Relaxed structures from a DFT study of In on Si's site at the perfect screw dislocation in Si (Fd-3m)

They can include metastable forms and reference structures, such as a clean host or a free molecule. Learned potentials proposed many of the starting structures, and made any amorphous part.

The defect in the dipole's cell (InSi575, charge -1), relaxed in r2SCAN:
576
Lattice="20.3435 -18.8596 1.9249 19.8426 18.8596 -1.9245 0 0 15.3992" pbc="T T T"
Si 28.891 9.817 -0.96
Si 13.284 8.966 -0.686
Si 26.657 9.077 -0.739
Si 13.279 6.611 -0.622
Si 24.412 13.01 -0.576
Si 17.763 5.878 -0.459
Si 24.428 5.954 -0.549
Si 19.973 9.042 -0.492
Si 15.503 9.775 -0.55
Si 22.194 9.848 -0.536
Si 15.503 12.133 -0.518
Si 22.188 12.206 -0.484
Si 19.981 6.685 -0.45
Si 17.721 12.935 -0.444
Si 17.79 3.524 -0.319
Si 17.701 15.291 -0.314
Si 19.912 16.108 -0.292
Si 15.732 0.365 -0.026
Si 39.064 0.388 0.006
Si 19.852 18.46 -0.047
Si 13.569 -0.452 0.051
Si 5.596 0.443 0.08
Si 28.806 0.551 0.213
Si 24.652 -3.492 0.412
Si 13.504 -2.81 0.361
Si 5.486 2.787 0.359
Si 34.523 3.473 0.382
Si 32.303 2.656 0.503
Si 11.319 -3.701 0.644
Si 26.868 -2.673 0.579
Si 7.718 3.51 0.609
Si 11.307 -6.019 0.717
Si 7.71 5.885 0.707
Si 29.148 -6.686 0.843
Si 30.019 6.674 0.841
Si 30.023 9.031 0.915
Si 9.055 -6.685 1.041
Si 9.926 9.015 0.977
Si 9.926 6.652 1.054
Si 31.359 -5.903 1.185
Si 27.754 3.684 1.218
Si 27.767 6.002 1.158
Si 12.161 9.763 1.195
Si 25.547 9.848 1.237
Si 31.348 -3.528 1.282
Si 14.409 5.846 1.349
Si 25.545 12.213 1.299
Si 6.764 -2.664 1.378
Si 12.203 2.678 1.352
Si 16.632 6.647 1.441
Si 23.324 6.711 1.404
Si 16.625 9.004 1.391
Si 23.317 9.067 1.372
Si 18.846 9.808 1.433
Si 14.379 12.915 1.395
Si 4.545 -3.486 1.499
Si 33.581 -2.804 1.529
Si 25.546 2.839 1.486
Si 14.424 3.488 1.494
Si 21.104 5.905 1.482
Si 18.838 12.164 1.475
Si 21.056 12.971 1.464
Si 10.284 -0.549 1.604
Si 18.916 2.737 1.639
Si 21.128 3.548 1.615
Si 21.029 15.324 1.603
Si 25.454 0.516 1.74
Si 33.479 -0.458 1.799
Si 23.331 -0.368 1.897
Si 2.198 0.418 1.905
Si 12.403 0.354 1.885
Si 18.987 0.387 1.907
Si 35.701 0.359 1.903
Si 16.781 -0.429 1.958
Si 6.676 -0.339 2.027
Si 19.157 -16.12 2.177
Si 21.368 -15.304 2.2
Si 21.296 -3.528 2.219
Si 16.833 -2.782 2.189
Si 21.348 -12.949 2.332
Si 19.092 -6.694 2.34
Si 14.621 -3.587 2.291
Si 23.512 -2.711 2.279
Si 35.653 2.703 2.258
Si 4.361 3.577 2.285
Si 16.883 -12.217 2.37
Si 23.566 -12.146 2.409
Si 16.877 -9.858 2.422
Si 23.566 -9.788 2.444
Si 19.098 -9.052 2.382
Si 14.633 -5.941 2.42
Si 21.31 -5.886 2.354
Si 14.66 -13.021 2.458
Si 25.794 -6.623 2.526
Si 10.154 -2.773 2.512
Si 31.168 3.519 2.545
Si 12.415 -9.087 2.62
Si 25.786 -8.979 2.583
Si 12.418 -6.74 2.629
Si 28.035 -3.51 2.628
Si 28.04 -5.872 2.702
Si 28.972 0.602 2.654
Si 8.812 2.869 2.656
Si 31.171 5.873 2.693
Si 8.709 0.563 2.932
Si 28.893 9.826 2.896
Si 7.935 -5.868 3.034
Si 28.937 2.875 3.042
Si 11.059 5.849 3.047
Si 32.506 -6.746 3.111
Si 26.663 6.708 3.147
Si 26.663 9.067 3.139
Si 7.946 -3.499 3.153
Si 30.248 -2.777 3.227
Si 11.061 3.483 3.185
Si 13.283 6.636 3.233
Si 13.277 8.998 3.169
Si 24.438 5.928 3.327
Si 15.504 9.782 3.3
Si 22.191 9.842 3.311
Si 15.497 12.139 3.331
Si 24.409 12.999 3.263
Si 34.712 -3.589 3.447
Si 17.756 5.87 3.388
Si 19.977 6.678 3.396
Si 19.97 9.034 3.355
Si 22.186 12.198 3.362
Si 17.716 12.942 3.408
Si 3.395 -2.717 3.482
Si 15.563 2.699 3.476
Si 17.78 3.514 3.526
Si 24.459 3.573 3.451
Si 17.694 15.299 3.539
Si 36.924 -2.784 3.55
Si 22.247 2.768 3.56
Si 19.905 16.11 3.562
In 26.834 -0.344 3.736
Si 3.242 -0.377 3.82
Si 36.875 -0.43 3.78
Si 15.603 0.357 3.831
Si 22.305 0.418 3.831
Si 39.081 0.386 3.832
Si 19.833 18.46 3.827
Si 13.379 -0.459 3.932
Si 20.111 -0.396 3.86
Si 32.537 0.35 3.857
Si 5.407 0.438 3.899
Si 22.495 -16.092 4.099
Si 18.027 -15.346 4.135
Si 17.958 -3.563 4.129
Si 20.169 -2.748 4.111
Si 30.419 -0.543 4.084
Si 13.49 -2.803 4.21
Si 5.473 2.797 4.21
Si 34.517 3.487 4.246
Si 18.004 -12.991 4.274
Si 24.688 -12.929 4.337
Si 20.223 -12.184 4.267
Si 20.215 -9.829 4.309
Si 15.76 -6.719 4.333
Si 22.427 -6.675 4.304
Si 17.977 -5.918 4.259
Si 24.649 -3.519 4.274
Si 13.552 -12.224 4.43
Si 15.763 -9.074 4.363
Si 22.434 -9.028 4.354
Si 24.641 -5.87 4.406
Si 32.297 2.678 4.375
Si 26.91 -12.147 4.51
Si 13.548 -9.876 4.498
Si 26.911 -9.792 4.524
Si 11.258 -3.527 4.458
Si 26.885 -2.822 4.482
Si 7.657 3.687 4.496
Si 11.266 -5.901 4.554
Si 7.67 6.006 4.572
Si 29.147 -6.686 4.705
Si 30.017 6.651 4.682
Si 29.142 -9.043 4.772
Si 9.93 9.024 4.829
Si 30.018 9.013 4.762
Si 9.05 -6.67 4.9
Si 9.923 6.667 4.899
Si 31.401 -6.019 5.024
Si 27.803 5.863 5.021
Si 31.416 -3.698 5.092
Si 27.806 3.48 5.099
Si 12.16 9.777 5.072
Si 25.532 9.87 5.083
Si 6.773 -2.696 5.198
Si 12.213 2.649 5.229
Si 14.408 5.833 5.196
Si 16.626 9.002 5.239
Si 23.311 9.069 5.221
Si 25.531 12.224 5.152
Si 4.552 -3.503 5.336
Si 14.432 3.471 5.348
Si 21.097 5.907 5.331
Si 16.631 6.642 5.29
Si 23.314 6.714 5.253
Si 18.849 9.807 5.28
Si 18.843 12.164 5.321
Si 14.384 12.915 5.255
Si 21.062 12.974 5.311
Si 33.601 -2.811 5.38
Si 25.561 2.792 5.4
Si 21.039 15.331 5.449
Si 8.69 0.532 5.452
Si 18.907 2.738 5.485
Si 21.119 3.552 5.461
Si 33.683 -0.453 5.695
Si 6.571 -0.372 5.732
Si 18.968 0.385 5.731
Si 16.778 -0.433 5.758
Si 23.434 -0.367 5.795
Si 2.197 0.416 5.804
Si 35.843 0.362 5.772
Si 25.616 0.47 5.794
Si 12.299 0.324 5.878
Si 19.164 -16.124 6.022
Si 21.375 -15.314 6.046
Si 16.826 -2.783 6.029
Si 14.615 -3.593 6.136
Si 21.292 -3.528 6.072
Si 23.508 -2.715 6.127
Si 35.676 2.703 6.101
Si 4.357 3.574 6.141
Si 21.352 -12.959 6.18
Si 16.883 -12.211 6.224
Si 19.098 -9.049 6.235
Si 19.093 -6.693 6.196
Si 21.311 -5.886 6.206
Si 14.663 -13.014 6.32
Si 23.571 -12.156 6.26
Si 16.878 -9.853 6.275
Si 23.562 -9.802 6.293
Si 14.631 -5.948 6.261
Si 12.407 -9.089 6.442
Si 25.789 -9.022 6.429
Si 12.408 -6.732 6.431
Si 25.783 -6.663 6.369
Si 8.821 2.755 6.362
Si 31.119 3.475 6.421
Si 28.022 -3.577 6.468
Si 10.164 -2.883 6.504
Si 31.133 5.846 6.547
Si 28.021 -5.92 6.59
Si 30.343 -0.578 6.622
Si 28.89 9.815 6.74
Si 10.265 -0.578 6.78
Si 7.918 -5.863 6.892
Si 30.258 -2.888 6.933
Si 11.041 5.846 6.89
Si 26.653 6.719 6.947
Si 32.505 -6.728 7.008
Si 7.916 -3.498 7.031
Si 11.028 3.478 7.006
Si 13.284 8.966 7.013
Si 26.657 9.069 6.96
Si 28.908 2.746 7.055
Si 13.279 6.611 7.076
Si 15.504 9.774 7.149
Si 24.412 13.01 7.123
Si 17.762 5.878 7.24
Si 24.428 5.949 7.177
Si 19.981 6.685 7.249
Si 19.972 9.041 7.207
Si 22.194 9.849 7.163
Si 15.504 12.132 7.182
Si 22.188 12.206 7.214
Si 34.712 -3.591 7.303
Si 3.415 -2.719 7.323
Si 15.579 2.707 7.335
Si 24.441 3.601 7.301
Si 17.723 12.935 7.256
Si 36.922 -2.782 7.412
Si 22.235 2.768 7.404
Si 17.79 3.523 7.38
Si 17.703 15.29 7.387
Si 19.913 16.108 7.407
Si 32.382 0.315 7.548
Si 13.569 -0.453 7.749
Si 3.372 -0.375 7.678
Si 20.057 -0.401 7.701
Si 36.885 -0.432 7.683
Si 15.733 0.365 7.672
Si 22.255 0.412 7.653
Si 39.07 0.389 7.709
Si 19.856 18.46 7.655
Si 26.644 -0.372 7.759
Si 5.596 0.442 7.78
Si 22.489 -16.091 7.96
Si 18.042 -15.337 7.981
Si 17.941 -3.564 7.977
Si 20.151 -2.752 7.957
Si 28.774 0.526 7.973
Si 18.015 -12.983 8.122
Si 20.232 -12.177 8.113
Si 17.963 -5.921 8.109
Si 24.643 -3.506 8.11
Si 13.504 -2.811 8.06
Si 5.486 2.786 8.059
Si 34.522 3.468 8.082
Si 24.689 -12.931 8.197
Si 20.223 -9.822 8.158
Si 15.75 -9.082 8.215
Si 22.443 -9.018 8.202
Si 15.744 -6.725 8.185
Si 22.437 -6.662 8.154
Si 32.303 2.643 8.198
Si 13.522 -12.232 8.283
Si 13.522 -9.867 8.346
Si 24.66 -5.864 8.252
Si 11.319 -3.702 8.343
Si 26.866 -2.703 8.263
Si 7.718 3.508 8.31
Si 26.904 -12.132 8.41
Si 26.908 -9.783 8.405
Si 11.306 -6.02 8.417
Si 7.711 5.882 8.408
Si 30.012 6.666 8.538
Si 29.15 -9.056 8.637
Si 29.153 -6.701 8.568
Si 30.02 9.026 8.616
Si 9.054 -6.686 8.742
Si 9.929 9.005 8.685
Si 9.928 6.645 8.759
Si 31.363 -5.906 8.888
Si 27.747 3.677 8.925
Si 27.76 5.998 8.86
Si 12.163 9.76 8.896
Si 25.545 9.851 8.933
Si 31.356 -3.529 8.975
Si 12.202 2.677 9.05
Si 14.408 5.846 9.048
Si 25.545 12.214 8.997
Si 6.763 -2.664 9.077
Si 16.63 6.647 9.139
Si 23.316 6.725 9.109
Si 16.625 9.004 9.09
Si 23.313 9.078 9.076
Si 18.846 9.808 9.132
Si 14.381 12.913 9.095
Si 4.545 -3.487 9.198
Si 33.586 -2.804 9.229
Si 25.559 2.794 9.222
Si 14.422 3.487 9.193
Si 21.101 5.907 9.183
Si 18.839 12.164 9.175
Si 21.055 12.973 9.162
Si 10.282 -0.549 9.3
Si 18.911 2.738 9.341
Si 21.124 3.55 9.315
Si 21.029 15.326 9.303
Si 33.475 -0.457 9.495
Si 23.329 -0.38 9.627
Si 2.201 0.419 9.606
Si 12.401 0.353 9.582
Si 18.971 0.387 9.616
Si 25.496 0.435 9.58
Si 35.7 0.359 9.602
Si 16.769 -0.43 9.661
Si 6.676 -0.34 9.727
Si 19.16 -16.119 9.877
Si 21.37 -15.303 9.9
Si 21.277 -3.537 9.917
Si 16.829 -2.783 9.89
Si 21.349 -12.948 10.032
Si 19.088 -6.699 10.041
Si 14.618 -3.589 9.992
Si 23.489 -2.723 9.968
Si 35.656 2.704 9.957
Si 4.362 3.577 9.985
Si 16.88 -12.22 10.07
Si 23.567 -12.145 10.11
Si 16.874 -9.862 10.122
Si 23.566 -9.788 10.144
Si 19.095 -9.056 10.082
Si 14.63 -5.944 10.121
Si 21.306 -5.892 10.054
Si 14.656 -13.027 10.158
Si 25.791 -6.627 10.224
Si 10.154 -2.773 10.21
Si 31.153 3.479 10.242
Si 12.412 -9.092 10.319
Si 25.786 -8.982 10.284
Si 12.415 -6.743 10.329
Si 28.036 -3.496 10.304
Si 28.03 -5.866 10.417
Si 8.813 2.867 10.357
Si 31.151 5.845 10.388
Si 28.805 0.555 10.496
Si 8.709 0.561 10.632
Si 28.892 9.828 10.595
Si 7.934 -5.866 10.733
Si 11.061 5.842 10.748
Si 32.51 -6.749 10.812
Si 28.904 2.863 10.764
Si 26.659 6.72 10.844
Si 26.66 9.075 10.837
Si 7.946 -3.498 10.853
Si 30.253 -2.779 10.92
Si 11.062 3.478 10.886
Si 13.284 6.634 10.933
Si 13.279 8.997 10.87
Si 24.435 5.937 11.023
Si 15.505 9.781 11
Si 22.186 9.854 11.011
Si 15.498 12.138 11.031
Si 24.409 13.001 10.962
Si 34.712 -3.59 11.149
Si 24.453 3.581 11.147
Si 17.753 5.873 11.088
Si 19.973 6.68 11.096
Si 19.969 9.037 11.055
Si 22.184 12.207 11.062
Si 17.717 12.942 11.107
Si 3.396 -2.717 11.181
Si 15.559 2.699 11.175
Si 17.775 3.516 11.225
Si 17.694 15.299 11.24
Si 36.925 -2.784 11.251
Si 22.243 2.769 11.261
Si 19.905 16.11 11.262
Si 26.774 -0.335 11.427
Si 3.244 -0.377 11.52
Si 36.875 -0.43 11.478
Si 15.591 0.357 11.531
Si 22.287 0.417 11.539
Si 32.507 0.356 11.543
Si 39.082 0.387 11.531
Si 19.832 18.46 11.526
Si 13.37 -0.459 11.631
Si 20.096 -0.4 11.563
Si 5.408 0.438 11.599
Si 22.496 -16.091 11.799
Si 18.031 -15.344 11.834
Si 17.951 -3.567 11.83
Si 20.162 -2.752 11.812
Si 30.39 -0.555 11.813
Si 13.488 -2.803 11.91
Si 5.473 2.796 11.91
Si 34.521 3.488 11.943
Si 18.007 -12.987 11.974
Si 24.688 -12.929 12.037
Si 20.227 -12.178 11.967
Si 20.221 -9.82 12.009
Si 15.755 -6.726 12.033
Si 22.439 -6.654 12.005
Si 17.973 -5.922 11.96
Si 24.638 -3.482 11.957
Si 13.538 -12.243 12.129
Si 15.756 -9.083 12.063
Si 22.444 -9.014 12.054
Si 24.663 -5.846 12.105
Si 26.86 -2.662 12.085
Si 32.3 2.681 12.076
Si 26.911 -12.148 12.21
Si 13.538 -9.889 12.198
Si 26.912 -9.793 12.226
Si 11.257 -3.526 12.158
Si 7.657 3.686 12.196
Si 11.264 -5.901 12.253
Si 7.67 6.004 12.272
Si 29.146 -6.683 12.407
Si 30.019 6.654 12.38
Si 29.141 -9.043 12.475
Si 9.932 9.018 12.525
Si 30.02 9.016 12.459
Si 9.05 -6.668 12.599
Si 9.924 6.662 12.597
Si 31.401 -6.022 12.722
Si 27.801 5.893 12.719
Si 31.41 -3.702 12.795
Si 27.806 3.522 12.802
Si 12.16 9.776 12.771
Si 25.531 9.875 12.782
Si 6.773 -2.694 12.897
Si 12.213 2.647 12.93
Si 14.408 5.833 12.897
Si 23.307 6.728 12.943
Si 16.626 9.002 12.94
Si 23.308 9.08 12.916
Si 25.531 12.228 12.851
Si 4.552 -3.502 13.036
Si 14.432 3.471 13.048
Si 21.094 5.91 13.029
Si 16.63 6.643 12.992
Si 18.848 9.808 12.981
Si 18.842 12.165 13.021
Si 14.382 12.914 12.953
Si 21.062 12.977 13.013
Si 33.596 -2.81 13.078
Si 25.577 2.793 13.072
Si 21.039 15.333 13.15
Si 8.69 0.532 13.153
Si 18.902 2.739 13.182
Si 21.114 3.553 13.161
Si 6.572 -0.371 13.432
Si 33.664 -0.45 13.384
Si 18.95 0.387 13.426
Si 25.702 0.447 13.359
Si 16.765 -0.434 13.455
Si 23.468 -0.365 13.466
Si 2.197 0.416 13.503
Si 35.83 0.362 13.463
Si 12.298 0.323 13.58
Si 19.165 -16.123 13.721
Si 21.377 -15.312 13.746
Si 16.824 -2.783 13.73
Si 14.614 -3.593 13.836
Si 21.293 -3.523 13.771
Si 23.51 -2.708 13.828
Si 35.675 2.704 13.8
Si 4.357 3.575 13.84
Si 21.354 -12.956 13.88
Si 16.883 -12.21 13.923
Si 19.1 -9.047 13.934
Si 19.095 -6.69 13.895
Si 21.315 -5.881 13.907
Si 14.662 -13.014 14.019
Si 23.573 -12.151 13.959
Si 16.879 -9.852 13.974
Si 23.566 -9.795 13.993
Si 14.63 -5.947 13.961
Si 12.407 -9.088 14.141
Si 25.793 -9.012 14.128
Si 12.408 -6.731 14.13
Si 25.787 -6.649 14.069
Si 28.001 -3.492 14.14
Si 8.821 2.755 14.063
Si 31.13 3.489 14.118
Si 10.164 -2.882 14.204
Si 31.139 5.856 14.246
Si 28.012 -5.863 14.26
Si 30.371 -0.579 14.313
Si 10.265 -0.577 14.484
Si 7.918 -5.861 14.591
Si 30.255 -2.881 14.634
Si 11.042 5.845 14.589
Si 26.653 6.731 14.649
Si 32.503 -6.729 14.709
Si 7.916 -3.497 14.731
Si 28.918 2.773 14.734
Si 11.029 3.478 14.707
Si 34.708 -3.591 15.003
Si 3.415 -2.719 15.023
Si 15.58 2.707 15.035
Si 24.436 3.611 14.972
Si 36.919 -2.783 15.111
Si 22.235 2.768 15.098
Si 32.392 0.326 15.254
Si 22.263 0.41 15.33
Si 3.372 -0.375 15.377
Si 20.061 -0.399 15.375
Si 36.876 -0.432 15.377
Si 26.669 -0.348 15.393
Si 22.489 -16.09 15.66
Si 18.041 -15.336 15.68
Si 17.946 -3.561 15.677
Si 20.158 -2.748 15.659
Si 18.015 -12.982 15.821
Si 20.233 -12.176 15.812
Si 17.966 -5.917 15.808
Si 24.69 -12.929 15.896
Si 20.225 -9.82 15.857
Si 15.752 -9.078 15.914
Si 22.446 -9.013 15.902
Si 15.747 -6.722 15.883
Si 22.442 -6.656 15.855
Si 13.527 -12.226 15.982
Si 13.525 -9.862 16.045
Si 24.665 -5.853 15.953
Si 26.904 -12.128 16.107
Si 26.909 -9.778 16.102
Si 29.148 -9.045 16.318
